Relaxed structures from a DFT study of SiF2CH3 adsorbed on Si-terminated C49-TiSi2(021) (axes a < c < b)

They can include metastable forms and reference structures, such as a clean host or a free molecule. Learned potentials proposed many of the starting structures, and made any amorphous part.

A slab (CF2H3Si61Ti30), relaxed in rev-vdW-DF2 with the first 50 atoms held:
97
Lattice="11.7086 0 0 -1.6479 11.592 0 0 0 25" pbc="T T F"
Si 1.822 2.099 6
Si 10.859 4.418 6
Si 8.188 6.736 6
Si 5.517 9.055 6
Si 2.845 11.373 6
Si 8.806 2.053 6.371
Si 6.135 4.371 6.371
Si 3.464 6.689 6.371
Si 0.793 9.008 6.371
Si 9.83 11.326 6.371
Ti 7.108 0.096 7.026
Ti 4.437 2.414 7.026
Ti 1.766 4.732 7.026
Ti -0.906 7.051 7.026
Ti 8.132 9.369 7.026
Ti 11.299 2.226 7.299
Ti 8.627 4.544 7.299
Ti 5.956 6.863 7.299
Ti 3.285 9.181 7.299
Ti 0.614 11.499 7.299
Si 9.6 0.269 7.954
Si 6.929 2.587 7.954
Si 4.258 4.906 7.954
Si 1.586 7.224 7.954
Si -1.085 9.543 7.954
Si 4.876 0.222 8.325
Si 2.205 2.541 8.325
Si -0.466 4.859 8.325
Si 8.571 7.177 8.325
Si 5.9 9.496 8.325
Si 0.732 0.844 9.162
Si 9.77 3.162 9.162
Si 7.098 5.481 9.162
Si 4.427 7.799 9.162
Si 1.756 10.117 9.162
Si 7.717 0.797 9.533
Si 5.045 3.115 9.533
Si 2.374 5.434 9.533
Si -0.297 7.752 9.533
Si 8.74 10.07 9.533
Ti 3.347 1.158 10.188
Ti 0.676 3.477 10.188
Ti 9.713 5.795 10.188
Ti 7.042 8.114 10.188
Ti 4.371 10.432 10.188
Ti 10.209 0.97 10.46
Ti 7.538 3.289 10.46
Ti 4.866 5.607 10.46
Ti 2.195 7.926 10.46
Ti -0.476 10.244 10.46
Si 5.847 1.338 11.134
Si 0.502 5.978 11.133
Si 9.538 8.291 11.133
Si 6.866 10.61 11.133
Si 3.178 3.661 11.152
Si 1.115 1.284 11.482
Si 10.177 3.637 11.504
Si 7.511 5.96 11.511
Si 4.844 8.276 11.511
Si 2.17 10.589 11.506
Si 8.7 1.941 12.32
Si 6.043 4.263 12.32
Si 3.37 6.583 12.32
Si 0.698 8.888 12.319
Si 9.723 11.203 12.329
Si 3.942 1.819 12.847
Si 1.248 4.159 12.845
Si 10.286 6.465 12.807
Si 7.62 8.78 12.804
Si 4.952 11.094 12.806
Ti 11.221 2.167 13.308
Ti 8.582 4.488 13.323
Ti 5.91 6.81 13.338
Ti 3.235 9.13 13.325
Ti 0.566 11.414 13.308
Ti 6.456 2.047 13.62
Ti 3.814 4.394 13.622
Ti 1.118 6.68 13.617
Ti 10.154 9.002 13.613
Ti 7.484 11.32 13.613
Si 2.005 2.311 14.242
Si 4.81 0.095 14.369
Si -0.583 4.771 14.359
Si 8.482 7.089 14.365
Si 5.825 9.397 14.365
Si 8.889 2.146 14.634
Si 6.252 4.468 14.63
Si 3.543 6.817 14.63
Si 0.872 9.102 14.634
Si 9.926 11.436 14.641
Si 2.484 2.838 16.476
F 3.553 4.07 16.458
F 3.278 1.614 17.155
H 0.571 4.205 17.216
H 0.334 2.486 17.627
C 1.074 3.299 17.583
H 1.452 3.485 18.6

A slab (CF2H3Si61Ti30), relaxed in rev-vdW-DF2 with the first 50 atoms held:
97
Lattice="11.7086 0 0 -1.6479 11.592 0 0 0 25" pbc="T T F"
Si 1.822 2.099 6
Si 10.859 4.418 6
Si 8.188 6.736 6
Si 5.517 9.055 6
Si 2.845 11.373 6
Si 8.806 2.053 6.371
Si 6.135 4.371 6.371
Si 3.464 6.689 6.371
Si 0.793 9.008 6.371
Si 9.83 11.326 6.371
Ti 7.108 0.096 7.026
Ti 4.437 2.414 7.026
Ti 1.766 4.732 7.026
Ti -0.906 7.051 7.026
Ti 8.132 9.369 7.026
Ti 11.299 2.226 7.299
Ti 8.627 4.544 7.299
Ti 5.956 6.863 7.299
Ti 3.285 9.181 7.299
Ti 0.614 11.499 7.299
Si 9.6 0.269 7.954
Si 6.929 2.587 7.954
Si 4.258 4.906 7.954
Si 1.586 7.224 7.954
Si -1.085 9.543 7.954
Si 4.876 0.222 8.325
Si 2.205 2.541 8.325
Si -0.466 4.859 8.325
Si 8.571 7.177 8.325
Si 5.9 9.496 8.325
Si 0.732 0.844 9.162
Si 9.77 3.162 9.162
Si 7.098 5.481 9.162
Si 4.427 7.799 9.162
Si 1.756 10.117 9.162
Si 7.717 0.797 9.533
Si 5.045 3.115 9.533
Si 2.374 5.434 9.533
Si -0.297 7.752 9.533
Si 8.74 10.07 9.533
Ti 3.347 1.158 10.188
Ti 0.676 3.477 10.188
Ti 9.713 5.795 10.188
Ti 7.042 8.114 10.188
Ti 4.371 10.432 10.188
Ti 10.209 0.97 10.46
Ti 7.538 3.289 10.46
Ti 4.866 5.607 10.46
Ti 2.195 7.926 10.46
Ti -0.476 10.244 10.46
Si 5.848 1.339 11.133
Si 0.502 5.977 11.134
Si 9.538 8.291 11.133
Si 6.866 10.61 11.133
Si 3.178 3.662 11.153
Si 1.115 1.285 11.481
Si 10.178 3.639 11.506
Si 7.512 5.96 11.511
Si 4.844 8.275 11.511
Si 2.169 10.587 11.504
Si 8.701 1.942 12.319
Si 6.043 4.263 12.32
Si 3.37 6.583 12.32
Si 0.697 8.887 12.32
Si 9.723 11.203 12.329
Si 3.942 1.821 12.846
Si 1.246 4.159 12.848
Si 10.287 6.465 12.806
Si 7.62 8.78 12.804
Si 4.953 11.094 12.807
Ti 11.22 2.167 13.308
Ti 8.584 4.488 13.325
Ti 5.91 6.81 13.338
Ti 3.235 9.129 13.323
Ti 0.566 11.414 13.307
Ti 6.457 2.047 13.617
Ti 3.814 4.395 13.624
Ti 1.118 6.68 13.62
Ti 10.154 9.002 13.613
Ti 7.484 11.32 13.613
Si 2.005 2.308 14.242
Si 4.806 0.094 14.359
Si -0.583 4.776 14.369
Si 8.484 7.089 14.365
Si 5.824 9.396 14.365
Si 8.889 2.145 14.634
Si 6.252 4.468 14.63
Si 3.543 6.82 14.629
Si 0.874 9.103 14.634
Si 9.926 11.437 14.641
F 3.533 4.099 16.439
Si 2.468 2.864 16.471
H 4.107 1.179 17.213
F 1.147 3.478 17.156
H 2.445 0.692 17.637
C 3.138 1.544 17.583
H 3.272 1.953 18.597

A slab (CF2H3Si61Ti30), relaxed in rev-vdW-DF2 with the first 50 atoms held:
97
Lattice="11.7086 0 0 -1.6479 11.592 0 0 0 25" pbc="T T F"
Si 1.822 2.099 6
Si 10.859 4.418 6
Si 8.188 6.736 6
Si 5.517 9.055 6
Si 2.845 11.373 6
Si 8.806 2.053 6.371
Si 6.135 4.371 6.371
Si 3.464 6.689 6.371
Si 0.793 9.008 6.371
Si 9.83 11.326 6.371
Ti 7.108 0.096 7.026
Ti 4.437 2.414 7.026
Ti 1.766 4.732 7.026
Ti -0.906 7.051 7.026
Ti 8.132 9.369 7.026
Ti 11.299 2.226 7.299
Ti 8.627 4.544 7.299
Ti 5.956 6.863 7.299
Ti 3.285 9.181 7.299
Ti 0.614 11.499 7.299
Si 9.6 0.269 7.954
Si 6.929 2.587 7.954
Si 4.258 4.906 7.954
Si 1.586 7.224 7.954
Si -1.085 9.543 7.954
Si 4.876 0.222 8.325
Si 2.205 2.541 8.325
Si -0.466 4.859 8.325
Si 8.571 7.177 8.325
Si 5.9 9.496 8.325
Si 0.732 0.844 9.162
Si 9.77 3.162 9.162
Si 7.098 5.481 9.162
Si 4.427 7.799 9.162
Si 1.756 10.117 9.162
Si 7.717 0.797 9.533
Si 5.045 3.115 9.533
Si 2.374 5.434 9.533
Si -0.297 7.752 9.533
Si 8.74 10.07 9.533
Ti 3.347 1.158 10.188
Ti 0.676 3.477 10.188
Ti 9.713 5.795 10.188
Ti 7.042 8.114 10.188
Ti 4.371 10.432 10.188
Ti 10.209 0.97 10.46
Ti 7.538 3.289 10.46
Ti 4.866 5.607 10.46
Ti 2.195 7.926 10.46
Ti -0.476 10.244 10.46
Si 5.843 1.336 11.133
Si 3.176 3.656 11.134
Si 9.539 8.297 11.133
Si 6.867 10.61 11.133
Si 0.507 5.979 11.151
Si 1.147 1.315 11.506
Si 10.153 3.603 11.482
Si 7.505 5.956 11.505
Si 4.84 8.279 11.511
Si 2.173 10.595 11.512
Si 8.699 1.929 12.329
Si 6.029 4.26 12.32
Si 3.372 6.582 12.32
Si 0.699 8.902 12.32
Si 9.735 11.207 12.319
Si 3.929 1.821 12.806
Si 1.272 4.137 12.846
Si 10.285 6.478 12.845
Si 7.615 8.783 12.807
Si 4.949 11.098 12.804
Ti 11.251 2.141 13.309
Ti 8.551 4.485 13.308
Ti 5.911 6.806 13.324
Ti 3.239 9.129 13.338
Ti 0.564 11.448 13.326
Ti 6.46 2.046 13.613
Ti 3.785 4.365 13.62
Ti 1.143 6.713 13.618
Ti 10.156 8.999 13.617
Ti 7.483 11.321 13.613
Si 11.045 4.632 14.243
Si 4.801 0.123 14.365
Si 2.139 2.413 14.369
Si 8.454 7.09 14.36
Si 5.811 9.408 14.365
Si 8.902 2.163 14.641
Si 6.218 4.464 14.635
Si 3.578 6.786 14.63
Si 0.872 9.134 14.63
Si 9.909 11.421 14.634
Si -0.189 5.153 16.48
F 0.869 6.392 16.479
F 0.61 3.928 17.152
H 9.596 6.503 17.226
H 9.362 4.778 17.615
C 10.1 5.594 17.585
H 10.473 5.769 18.606

A slab (CF2H3Si61Ti30), relaxed in rev-vdW-DF2 with the first 50 atoms held:
97
Lattice="11.7086 0 0 -1.6479 11.592 0 0 0 25" pbc="T T F"
Si 1.822 2.099 6
Si 10.859 4.418 6
Si 8.188 6.736 6
Si 5.517 9.055 6
Si 2.845 11.373 6
Si 8.806 2.053 6.371
Si 6.135 4.371 6.371
Si 3.464 6.689 6.371
Si 0.793 9.008 6.371
Si 9.83 11.326 6.371
Ti 7.108 0.096 7.026
Ti 4.437 2.414 7.026
Ti 1.766 4.732 7.026
Ti -0.906 7.051 7.026
Ti 8.132 9.369 7.026
Ti 11.299 2.226 7.299
Ti 8.627 4.544 7.299
Ti 5.956 6.863 7.299
Ti 3.285 9.181 7.299
Ti 0.614 11.499 7.299
Si 9.6 0.269 7.954
Si 6.929 2.587 7.954
Si 4.258 4.906 7.954
Si 1.586 7.224 7.954
Si -1.085 9.543 7.954
Si 4.876 0.222 8.325
Si 2.205 2.541 8.325
Si -0.466 4.859 8.325
Si 8.571 7.177 8.325
Si 5.9 9.496 8.325
Si 0.732 0.844 9.162
Si 9.77 3.162 9.162
Si 7.098 5.481 9.162
Si 4.427 7.799 9.162
Si 1.756 10.117 9.162
Si 7.717 0.797 9.533
Si 5.045 3.115 9.533
Si 2.374 5.434 9.533
Si -0.297 7.752 9.533
Si 8.74 10.07 9.533
Ti 3.347 1.158 10.188
Ti 0.676 3.477 10.188
Ti 9.713 5.795 10.188
Ti 7.042 8.114 10.188
Ti 4.371 10.432 10.188
Ti 10.209 0.97 10.46
Ti 7.538 3.289 10.46
Ti 4.866 5.607 10.46
Ti 2.195 7.926 10.46
Ti -0.476 10.244 10.46
Si 5.842 1.336 11.133
Si 3.176 3.656 11.134
Si 9.539 8.297 11.133
Si 6.867 10.61 11.133
Si 0.507 5.98 11.152
Si 1.147 1.315 11.506
Si 10.153 3.603 11.482
Si 7.505 5.956 11.504
Si 4.84 8.278 11.511
Si 2.172 10.594 11.511
Si 8.699 1.929 12.329
Si 6.029 4.26 12.32
Si 3.372 6.581 12.32
Si 0.699 8.901 12.32
Si 9.735 11.207 12.319
Si 3.929 1.821 12.806
Si 1.272 4.137 12.847
Si 10.285 6.478 12.845
Si 7.615 8.784 12.807
Si 4.949 11.098 12.804
Ti 11.251 2.141 13.308
Ti 8.55 4.485 13.308
Ti 5.911 6.806 13.323
Ti 3.239 9.128 13.338
Ti 0.564 11.448 13.325
Ti 6.46 2.046 13.613
Ti 3.785 4.365 13.62
Ti 1.143 6.713 13.621
Ti 10.156 8.999 13.617
Ti 7.483 11.321 13.613
Si 11.043 4.63 14.242
Si 4.801 0.124 14.365
Si 2.139 2.413 14.369
Si 8.454 7.09 14.36
Si 5.811 9.407 14.365
Si 8.903 2.163 14.641
Si 6.218 4.464 14.634
Si 3.58 6.786 14.63
Si 0.872 9.136 14.63
Si 9.909 11.421 14.634
Si -0.186 5.158 16.475
F 0.882 6.39 16.46
F 0.608 3.933 17.153
H 9.614 6.528 17.219
H 9.371 4.809 17.628
C 10.114 5.619 17.584
H 10.494 5.803 18.601
